Relaxed surfaces of AuPd3S4 (Pmmm)

Miller indices refer to the conventional cell with roughly a = 7.0 Å, b = 3.6 Å, c = 6.2 Å. A slab's termination, or an adsorbate's site, needn't be the most stable one. Unless it was free, the lattice is the bulk crystal's, which may come from another functional.

A (011) slab with O added as an adsorbate (Au3OPd9S12), relaxed in r2SCAN with the first 14 atoms held:
25
Lattice="7.0118 0 0 0 7.1993 0 0 0 22.0638" pbc="T T F"
S 0 6.79 5.887
S 3.506 6.886 6.122
Au 0 1.799 6.563
Pd 1.752 5.539 6.844
Pd 5.26 5.539 6.844
Pd 3.506 1.802 6.894
S 0 4.053 7.397
S 3.506 4.122 7.487
S 0 1.283 9.095
S 3.506 1.355 9.1
Au 0 3.556 9.782
Pd 3.506 3.556 9.782
Pd 1.762 7.156 9.782
Pd 5.25 7.156 9.782
S 3.506 5.753 10.445
S 0 5.835 10.482
S 3.506 3.061 12.116
S 0 3.134 12.199
Pd 3.506 5.46 12.676
Pd 1.744 1.646 12.853
Pd 5.268 1.646 12.853
Au 0 5.414 13.016
S 3.506 0.323 13.458
S 0 0.393 13.813
O 3.506 6.742 14.754

A (011) slab with O added as an adsorbate (Au3OPd9S12), relaxed in r2SCAN with the first 14 atoms held:
25
Lattice="7.0118 0 0 0 7.1993 0 0 0 22.0638" pbc="T T F"
S 0 6.79 5.887
S 3.506 6.886 6.122
Au 0 1.799 6.563
Pd 1.752 5.539 6.844
Pd 5.26 5.539 6.844
Pd 3.506 1.802 6.894
S 0 4.053 7.397
S 3.506 4.122 7.487
S 0 1.283 9.095
S 3.506 1.355 9.1
Au 0 3.556 9.782
Pd 3.506 3.556 9.782
Pd 1.762 7.156 9.782
Pd 5.25 7.156 9.782
S 3.506 5.748 10.468
S 0 5.836 10.478
S 0 2.989 12.125
S 3.506 2.981 12.064
Pd 1.747 1.501 12.688
Pd 5.265 1.501 12.688
Pd 3.506 5.283 12.676
Au 0 5.231 13.002
S 3.506 0.19 13.469
S 0 0.271 13.645
O 0 0.426 15.123
